HgZn2PSb (P4mm)

This crystal was built from PbZn2PAs (P4mm; itself a randomly generated crystal) by replacing Pb by Hg, then replacing As by Sb.

We optimised the atoms and lattice with plane-wave PBE+D3(BJ) in GPAW, keeping the symmetry.

Computing times, on virtual CPUs of a shared server
Method | k-points | One run
PBE+D3(BJ) (GPAW) | 9×9×5 | 1.8 min on 2 CPUs
r2SCAN+rVV10 (VASP) | 9×9×5 | not given
One run is the wall time to compute the 5-atom cell from scratch, at fixed geometry with those k-points, plus any analysis of its bands, orbitals and charges, which differs between methods.

A machine-learned potential finds that this structure, once disturbed, distorts and gains at least 123 meV per atom. Relaxed with PBE+D3(BJ) (VASP) in place of PBE+D3(BJ) (GPAW), this cell has proportions that differ by 3%, so its geometry is uncertain. The density of states is a broadened average over interpolated bands, and can be 20% or more from the value at the Fermi level itself. In a related crystal, the density of states at E_F still moved on a denser k-mesh. The formation energy's elemental references include orthorhombic P.

The crystal is tetragonal, P4mm (No. 99), with a = 3.825 Å, c = 7.889 Å. Its sites are P 1a (0, 0, 0.790); Zn 2c (0, 1/2, 0.599); Sb 1b (1/2, 1/2, 0.345); Hg 1b (1/2, 1/2, 0.968).

In PBE+D3(BJ) it is unstable against its elements.

Formation energy (eV/atom): PBE+D3(BJ) gives 0.155
Volume per atom (Å³): PBE+D3(BJ) gives 23.08
Density of states at E_F (states/eV per atom): PBE+D3(BJ) gives 0.34

It has no band gap in PBE+D3(BJ).